Relaxed structures from a DFT study of C on Si's site at the perfect screw dislocation in Si (Fd-3m)

They can include metastable forms and reference structures, such as a clean host or a free molecule. Learned potentials proposed many of the starting structures, and made any amorphous part.

The defect in the dipole's cell (CSi575, charge -2, net moment 0.9 μB), relaxed in r2SCAN:
576
Lattice="20.3435 -18.8596 1.9249 19.8426 18.8596 -1.9245 0 0 15.3992" pbc="T T T"
Si 28.893 9.808 -0.958
Si 13.279 8.979 -0.694
Si 26.662 9.057 -0.738
Si 13.277 6.621 -0.628
Si 15.503 9.777 -0.551
Si 24.414 13.007 -0.576
Si 17.763 5.876 -0.463
Si 24.445 5.917 -0.539
Si 19.982 6.682 -0.454
Si 19.974 9.039 -0.494
Si 22.197 9.843 -0.538
Si 15.501 12.134 -0.517
Si 22.19 12.202 -0.484
Si 17.721 12.935 -0.441
Si 17.791 3.522 -0.324
Si 17.697 15.29 -0.308
Si 19.909 16.105 -0.287
Si 13.569 -0.453 0.049
Si 15.735 0.363 -0.031
Si 39.041 0.384 0.014
Si 19.837 18.456 -0.039
Si 5.59 0.443 0.083
Si 29.055 0.361 0.299
Si 24.655 -3.502 0.394
Si 13.505 -2.812 0.362
Si 5.481 2.789 0.363
Si 34.465 3.409 0.405
Si 26.874 -2.698 0.543
Si 32.231 2.548 0.53
Si 11.319 -3.702 0.646
Si 7.714 3.514 0.612
Si 11.308 -6.022 0.72
Si 7.708 5.89 0.704
Si 29.16 -6.643 0.834
Si 30.018 6.657 0.843
Si 30.022 9.018 0.919
Si 9.056 -6.691 1.043
Si 9.924 6.66 1.048
Si 9.925 9.026 0.967
Si 27.775 5.954 1.148
Si 31.366 -5.863 1.181
Si 31.345 -3.481 1.246
Si 27.773 3.622 1.208
Si 12.16 9.774 1.19
Si 25.549 9.845 1.231
Si 12.201 2.682 1.348
Si 14.408 5.847 1.341
Si 25.546 12.21 1.298
Si 6.764 -2.664 1.379
Si 16.631 6.647 1.437
Si 23.327 6.702 1.396
Si 16.626 9.003 1.389
Si 23.32 9.06 1.369
Si 18.847 9.806 1.431
Si 14.383 12.912 1.402
Si 4.545 -3.488 1.501
Si 25.578 2.781 1.516
Si 14.423 3.489 1.488
Si 21.106 5.902 1.476
Si 18.839 12.162 1.477
Si 21.057 12.968 1.465
Si 33.582 -2.796 1.555
Si 10.282 -0.55 1.606
Si 18.916 2.735 1.632
Si 21.129 3.545 1.605
Si 21.028 15.322 1.608
Si 33.47 -0.45 1.833
Si 25.578 0.424 1.804
Si 23.391 -0.38 1.893
Si 2.187 0.416 1.912
Si 12.402 0.356 1.883
Si 18.992 0.385 1.895
Si 35.692 0.352 1.931
Si 16.784 -0.43 1.951
Si 6.671 -0.339 2.03
Si 19.147 -16.124 2.187
Si 21.359 -15.307 2.207
Si 21.286 -3.538 2.207
Si 16.834 -2.784 2.186
Si 21.343 -12.951 2.337
Si 19.091 -6.706 2.339
Si 21.311 -5.894 2.348
Si 14.621 -3.59 2.292
Si 23.498 -2.722 2.251
Si 35.645 2.695 2.272
Si 4.354 3.575 2.289
Si 16.859 -12.245 2.379
Si 23.562 -12.146 2.411
Si 16.867 -9.879 2.427
Si 23.567 -9.788 2.442
Si 19.091 -9.065 2.384
Si 14.633 -5.946 2.422
Si 14.631 -13.071 2.469
Si 25.799 -6.623 2.514
Si 10.155 -2.773 2.515
Si 12.413 -9.096 2.623
Si 25.788 -8.979 2.578
Si 12.418 -6.746 2.631
Si 28.056 -3.488 2.583
Si 31.134 3.468 2.559
Si 28.037 -5.855 2.703
Si 8.812 2.868 2.658
Si 31.145 5.834 2.699
Si 28.817 0.544 2.83
Si 8.705 0.56 2.934
Si 28.895 9.823 2.896
Si 7.935 -5.869 3.034
Si 11.057 5.853 3.042
Si 32.507 -6.732 3.104
Si 28.894 2.848 3.087
Si 26.668 6.702 3.129
Si 26.665 9.061 3.129
Si 7.945 -3.498 3.156
Si 30.269 -2.762 3.22
Si 11.061 3.486 3.184
Si 13.284 6.634 3.226
Si 13.28 8.994 3.159
Si 24.443 5.925 3.317
Si 15.506 9.779 3.301
Si 22.194 9.836 3.309
Si 15.5 12.135 3.336
Si 24.41 12.996 3.263
Si 24.458 3.57 3.437
Si 17.756 5.869 3.385
Si 19.977 6.676 3.392
Si 19.971 9.033 3.354
Si 22.187 12.194 3.364
Si 17.719 12.938 3.412
Si 34.716 -3.595 3.459
Si 3.394 -2.718 3.484
Si 15.561 2.703 3.473
Si 17.78 3.513 3.521
Si 17.696 15.294 3.548
Si 36.925 -2.788 3.563
Si 22.247 2.766 3.55
Si 19.906 16.107 3.57
Si 26.784 -0.338 3.724
Si 3.235 -0.378 3.826
Si 20.113 -0.403 3.841
Si 36.87 -0.435 3.801
Si 15.608 0.359 3.827
Si 22.308 0.414 3.799
Si 39.075 0.381 3.848
Si 19.828 18.456 3.841
Si 13.382 -0.458 3.929
Si 32.507 0.346 3.883
Si 5.402 0.437 3.903
Si 22.487 -16.094 4.107
Si 18.019 -15.349 4.145
Si 17.954 -3.57 4.125
Si 20.165 -2.754 4.1
Si 24.644 -3.486 4.238
Si 13.492 -2.803 4.21
Si 30.385 -0.549 4.162
Si 5.467 2.796 4.215
Si 18.001 -12.993 4.281
Si 24.684 -12.931 4.338
Si 20.221 -12.182 4.271
Si 20.22 -9.825 4.311
Si 15.758 -6.731 4.334
Si 22.442 -6.658 4.299
Si 17.976 -5.926 4.257
Si 34.512 3.482 4.257
Si 13.531 -12.254 4.437
Si 15.755 -9.089 4.367
Si 22.443 -9.018 4.352
Si 24.664 -5.849 4.394
Si 26.863 -2.665 4.358
Si 32.292 2.672 4.391
Si 26.907 -12.149 4.509
Si 13.537 -9.898 4.502
Si 26.911 -9.794 4.52
Si 11.26 -3.528 4.461
Si 7.654 3.684 4.498
Si 11.268 -5.904 4.556
Si 7.667 6.003 4.571
Si 29.15 -6.685 4.692
Si 30.017 6.649 4.686
Si 29.141 -9.043 4.766
Si 9.929 9.025 4.822
Si 30.02 9.012 4.764
Si 9.052 -6.672 4.9
Si 9.92 6.668 4.896
Si 31.402 -6.019 5.021
Si 27.794 5.897 5.021
Si 31.412 -3.7 5.088
Si 27.794 3.534 5.1
Si 12.164 9.764 5.063
Si 25.535 9.864 5.078
Si 6.772 -2.697 5.199
Si 12.211 2.653 5.228
Si 14.404 5.843 5.197
Si 23.318 6.707 5.246
Si 16.626 8.999 5.241
Si 23.315 9.063 5.219
Si 25.533 12.219 5.15
Si 4.551 -3.505 5.34
Si 14.43 3.477 5.347
Si 21.099 5.905 5.325
Si 16.632 6.641 5.289
Si 18.85 9.805 5.282
Si 18.843 12.163 5.327
Si 14.384 12.911 5.258
Si 21.064 12.971 5.315
Si 33.597 -2.815 5.389
Si 25.572 2.785 5.368
Si 8.687 0.535 5.458
Si 18.907 2.737 5.478
Si 21.119 3.549 5.453
Si 21.039 15.328 5.457
Si 25.658 0.437 5.636
Si 33.656 -0.459 5.723
Si 6.567 -0.372 5.738
Si 23.444 -0.373 5.745
Si 18.976 0.384 5.718
Si 16.784 -0.434 5.752
Si 2.191 0.414 5.814
Si 35.822 0.356 5.787
Si 12.303 0.326 5.877
Si 19.156 -16.128 6.032
Si 16.828 -2.785 6.027
Si 21.368 -15.316 6.054
Si 14.618 -3.594 6.136
Si 21.289 -3.531 6.059
Si 23.503 -2.715 6.105
Si 35.668 2.698 6.115
Si 4.352 3.574 6.146
Si 21.348 -12.96 6.185
Si 16.879 -12.215 6.23
Si 19.098 -9.052 6.236
Si 19.095 -6.695 6.193
Si 21.314 -5.887 6.201
Si 14.657 -13.02 6.327
Si 23.567 -12.155 6.261
Si 16.877 -9.858 6.279
Si 23.564 -9.799 6.291
Si 14.634 -5.95 6.262
Si 12.408 -9.093 6.445
Si 25.791 -9.016 6.422
Si 12.411 -6.734 6.433
Si 25.787 -6.654 6.357
Si 28.007 -3.508 6.398
Si 8.818 2.758 6.368
Si 31.121 3.477 6.429
Si 28.012 -5.872 6.545
Si 10.163 -2.88 6.507
Si 31.134 5.846 6.553
Si 30.356 -0.586 6.656
Si 28.892 9.814 6.743
Si 10.268 -0.573 6.783
Si 7.919 -5.865 6.893
Si 30.254 -2.894 6.927
Si 11.041 5.851 6.889
Si 32.513 -6.75 6.995
Si 7.915 -3.499 7.035
Si 28.896 2.781 7.029
Si 11.028 3.482 7.008
Si 26.65 6.73 6.951
Si 13.276 8.985 7.026
Si 26.656 9.076 6.963
Si 13.275 6.625 7.082
Si 24.416 13.003 7.125
Si 17.765 5.876 7.239
Si 24.437 5.928 7.162
Si 19.985 6.68 7.247
Si 19.975 9.037 7.208
Si 15.504 9.774 7.152
Si 22.198 9.841 7.163
Si 15.501 12.13 7.188
Si 22.191 12.2 7.217
Si 34.709 -3.593 7.313
Si 3.414 -2.72 7.329
Si 15.581 2.707 7.332
Si 24.448 3.574 7.287
Si 17.72 12.935 7.262
Si 36.92 -2.786 7.42
Si 22.236 2.767 7.395
Si 17.793 3.521 7.378
Si 17.697 15.292 7.398
Si 19.908 16.106 7.416
Si 32.381 0.309 7.595
Si 22.279 0.414 7.625
Si 13.573 -0.451 7.749
Si 3.36 -0.376 7.691
Si 20.077 -0.402 7.68
Si 26.628 -0.38 7.667
Si 36.867 -0.438 7.7
Si 15.741 0.365 7.67
Si 39.055 0.383 7.721
Si 19.829 18.457 7.678
Si 5.588 0.443 7.787
Si 20.159 -2.753 7.949
Si 28.733 0.561 7.875
Si 22.482 -16.092 7.969
Si 18.034 -15.342 7.992
Si 17.947 -3.564 7.974
Si 18.01 -12.987 8.129
Si 20.228 -12.18 8.118
Si 22.439 -6.663 8.149
Si 17.97 -5.921 8.109
Si 24.639 -3.504 8.087
Si 13.508 -2.811 8.061
Si 5.48 2.789 8.065
Si 34.516 3.465 8.094
Si 24.685 -12.93 8.199
Si 20.223 -9.825 8.159
Si 15.753 -9.083 8.219
Si 22.443 -9.02 8.201
Si 15.75 -6.726 8.186
Si 24.661 -5.863 8.241
Si 26.857 -2.698 8.224
Si 32.297 2.641 8.213
Si 13.523 -12.232 8.29
Si 11.321 -3.7 8.346
Si 7.713 3.515 8.314
Si 26.901 -12.13 8.407
Si 13.524 -9.868 8.351
Si 26.907 -9.78 8.398
Si 11.309 -6.02 8.419
Si 7.708 5.891 8.408
Si 29.144 -6.674 8.538
Si 30.016 6.666 8.544
Si 29.142 -9.035 8.618
Si 30.023 9.026 8.62
Si 9.057 -6.687 8.743
Si 9.924 9.03 8.676
Si 9.924 6.663 8.753
Si 31.373 -5.941 8.869
Si 31.369 -3.591 8.932
Si 27.753 3.686 8.924
Si 27.763 6.003 8.859
Si 12.151 9.798 8.911
Si 25.55 9.843 8.941
Si 12.202 2.682 9.049
Si 14.408 5.849 9.047
Si 25.547 12.209 9.003
Si 6.765 -2.665 9.079
Si 16.633 6.647 9.139
Si 23.328 6.704 9.103
Si 16.626 9.004 9.092
Si 23.321 9.061 9.073
Si 18.848 9.806 9.133
Si 14.378 12.916 9.101
Si 4.547 -3.491 9.202
Si 33.577 -2.809 9.238
Si 25.567 2.795 9.213
Si 14.424 3.49 9.191
Si 21.107 5.901 9.18
Si 18.839 12.162 9.179
Si 21.058 12.967 9.166
Si 10.285 -0.55 9.306
Si 18.918 2.735 9.337
Si 21.132 3.545 9.313
Si 21.027 15.322 9.31
Si 33.455 -0.463 9.548
Si 25.493 0.438 9.516
Si 23.332 -0.38 9.605
Si 35.684 0.35 9.627
Si 2.181 0.417 9.621
Si 12.405 0.356 9.583
Si 18.995 0.385 9.606
Si 16.787 -0.43 9.656
Si 6.672 -0.339 9.731
Si 19.151 -16.124 9.889
Si 21.362 -15.306 9.909
Si 21.287 -3.537 9.908
Si 16.836 -2.784 9.888
Si 21.344 -12.951 10.038
Si 19.094 -6.699 10.041
Si 14.623 -3.589 9.992
Si 23.498 -2.719 9.953
Si 35.644 2.696 9.973
Si 4.354 3.579 9.992
Si 16.878 -12.222 10.077
Si 23.562 -12.146 10.112
Si 16.876 -9.863 10.127
Si 23.565 -9.789 10.143
Si 19.098 -9.056 10.085
Si 14.635 -5.944 10.122
Si 21.314 -5.891 10.052
Si 14.654 -13.03 10.166
Si 25.791 -6.628 10.213
Si 10.156 -2.773 10.216
Si 12.414 -9.091 10.324
Si 25.785 -8.982 10.279
Si 12.419 -6.742 10.331
Si 28.027 -3.5 10.264
Si 28.775 0.569 10.339
Si 31.154 3.476 10.252
Si 28.025 -5.861 10.4
Si 8.812 2.868 10.359
Si 31.152 5.84 10.394
Si 8.707 0.561 10.633
Si 28.896 9.823 10.6
Si 7.936 -5.869 10.736
Si 11.058 5.855 10.744
Si 32.488 -6.698 10.847
Si 30.253 -2.824 10.832
Si 28.911 2.851 10.753
Si 26.669 9.059 10.845
Si 7.946 -3.499 10.857
Si 11.061 3.487 10.884
Si 13.282 6.643 10.93
Si 26.673 6.697 10.858
Si 13.275 9.007 10.869
Si 24.446 5.923 11.024
Si 15.503 9.785 11.001
Si 22.194 9.836 11.012
Si 15.495 12.142 11.038
Si 24.411 12.996 10.966
Si 17.757 5.869 11.086
Si 19.978 6.675 11.095
Si 19.972 9.032 11.055
Si 22.188 12.194 11.064
Si 17.716 12.942 11.111
Si 34.706 -3.593 11.156
Si 3.395 -2.719 11.185
Si 15.564 2.699 11.174
Si 17.781 3.512 11.223
Si 24.469 3.568 11.15
Si 17.688 15.299 11.248
Si 36.914 -2.782 11.263
Si 22.256 2.764 11.259
Si 19.901 16.109 11.268
Si 26.79 -0.327 11.368
Si 30.338 -0.614 11.497
Si 3.237 -0.378 11.529
Si 36.82 -0.431 11.527
Si 15.609 0.356 11.53
Si 22.314 0.414 11.534
Si 19.82 18.459 11.54
Si 13.383 -0.459 11.631
Si 20.118 -0.401 11.56
Si 32.438 0.335 11.594
Si 5.404 0.439 11.603
Si 39.041 0.382 11.56
Si 22.486 -16.092 11.811
Si 18.019 -15.349 11.846
Si 17.958 -3.569 11.827
Si 20.17 -2.753 11.805
Si 24.667 -3.469 11.937
Si 13.493 -2.804 11.911
Si 5.468 2.798 11.915
Si 18.003 -12.991 11.982
Si 24.686 -12.925 12.041
Si 20.224 -12.179 11.972
Si 20.225 -9.82 12.013
Si 15.759 -6.728 12.035
Si 22.453 -6.649 12.002
Si 17.978 -5.924 11.959
Si 34.502 3.471 11.958
Si 13.537 -12.246 12.137
Si 15.758 -9.085 12.068
Si 22.449 -9.009 12.054
Si 24.678 -5.832 12.096
Si 26.89 -2.634 12.06
Si 32.277 2.667 12.096
Si 26.909 -12.138 12.211
Si 13.539 -9.892 12.203
Si 26.916 -9.779 12.223
Si 11.261 -3.528 12.162
Si 7.655 3.688 12.198
Si 11.269 -5.904 12.257
Si 7.669 6.009 12.27
Si 29.154 -6.653 12.399
Si 30.024 6.638 12.389
Si 29.144 -9.017 12.47
Si 9.93 9.038 12.521
Si 30.021 9.004 12.464
Si 9.053 -6.672 12.602
Si 9.921 6.677 12.595
Si 27.819 5.842 12.731
Si 31.374 -5.902 12.757
Si 27.847 3.452 12.833
Si 12.155 9.8 12.763
Si 25.536 9.864 12.786
Si 31.346 -3.54 12.854
Si 6.773 -2.697 12.899
Si 12.211 2.651 12.926
Si 14.406 5.838 12.892
Si 16.626 9.002 12.938
Si 23.316 9.062 12.922
Si 25.534 12.219 12.854
Si 4.552 -3.505 13.04
Si 14.43 3.474 13.044
Si 21.1 5.904 13.028
Si 16.631 6.643 12.988
Si 23.32 6.704 12.951
Si 18.849 9.806 12.98
Si 18.843 12.164 13.024
Si 14.379 12.924 12.958
Si 21.063 12.972 13.013
Si 33.583 -2.811 13.079
Si 25.602 2.77 13.074
Si 8.689 0.535 13.156
Si 18.91 2.736 13.18
Si 21.124 3.548 13.157
Si 21.038 15.329 13.154
Si 6.57 -0.372 13.436
Si 18.976 0.384 13.429
Si 25.759 0.428 13.36
Si 33.524 -0.48 13.473
Si 16.784 -0.435 13.457
Si 23.512 -0.371 13.46
Si 35.719 0.343 13.512
Si 2.187 0.416 13.511
Si 12.301 0.325 13.576
Si 19.149 -16.125 13.738
Si 16.829 -2.786 13.728
Si 21.366 -15.311 13.756
Si 14.618 -3.596 13.837
Si 21.303 -3.527 13.761
Si 23.523 -2.714 13.809
Si 35.642 2.686 13.825
Si 4.353 3.579 13.845
Si 21.353 -12.952 13.886
Si 16.876 -12.219 13.93
Si 19.099 -9.051 13.937
Si 19.099 -6.694 13.894
Si 21.32 -5.884 13.902
Si 14.654 -13.028 14.026
Si 23.575 -12.139 13.962
Si 16.877 -9.86 13.979
Si 23.582 -9.776 13.992
Si 14.633 -5.951 13.963
Si 12.408 -9.096 14.148
Si 25.813 -8.973 14.123
Si 12.41 -6.737 14.135
Si 25.832 -6.596 14.061
Si 28.106 -3.361 14.116
Si 8.819 2.757 14.065
Si 31.13 3.467 14.14
Si 28.067 -5.767 14.248
Si 10.162 -2.881 14.207
Si 31.141 5.835 14.256
Si 10.267 -0.574 14.482
Si 7.919 -5.865 14.594
Si 11.041 5.851 14.584
Si 26.664 6.704 14.647
Si 32.494 -6.699 14.703
Si 7.914 -3.499 14.735
Si 30.301 -2.454 14.713
Si 11.029 3.482 14.705
Si 28.969 2.635 14.769
Si 34.696 -3.582 15.015
Si 3.413 -2.719 15.026
Si 15.58 2.705 15.029
Si 24.462 3.561 14.987
Si 36.909 -2.783 15.119
C 30.474 -0.629 15.074
Si 22.247 2.763 15.095
Si 22.312 0.41 15.324
Si 3.364 -0.375 15.384
Si 20.098 -0.403 15.379
Si 26.825 -0.378 15.396
Si 36.846 -0.434 15.392
Si 32.138 0.157 15.355
Si 20.163 -2.753 15.647
Si 22.483 -16.089 15.668
Si 18.015 -15.351 15.695
Si 17.949 -3.564 15.673
Si 18.001 -12.996 15.831
Si 20.222 -12.184 15.818
Si 22.446 -6.662 15.848
Si 17.97 -5.922 15.808
Si 24.689 -12.923 15.897
Si 20.223 -9.827 15.859
Si 15.752 -9.086 15.919
Si 22.445 -9.018 15.9
Si 15.75 -6.728 15.886
Si 24.67 -5.856 15.942
Si 13.524 -12.241 15.992
Si 26.904 -12.119 16.104
Si 13.526 -9.875 16.052
Si 26.915 -9.765 16.095
Si 29.148 -9.012 16.314
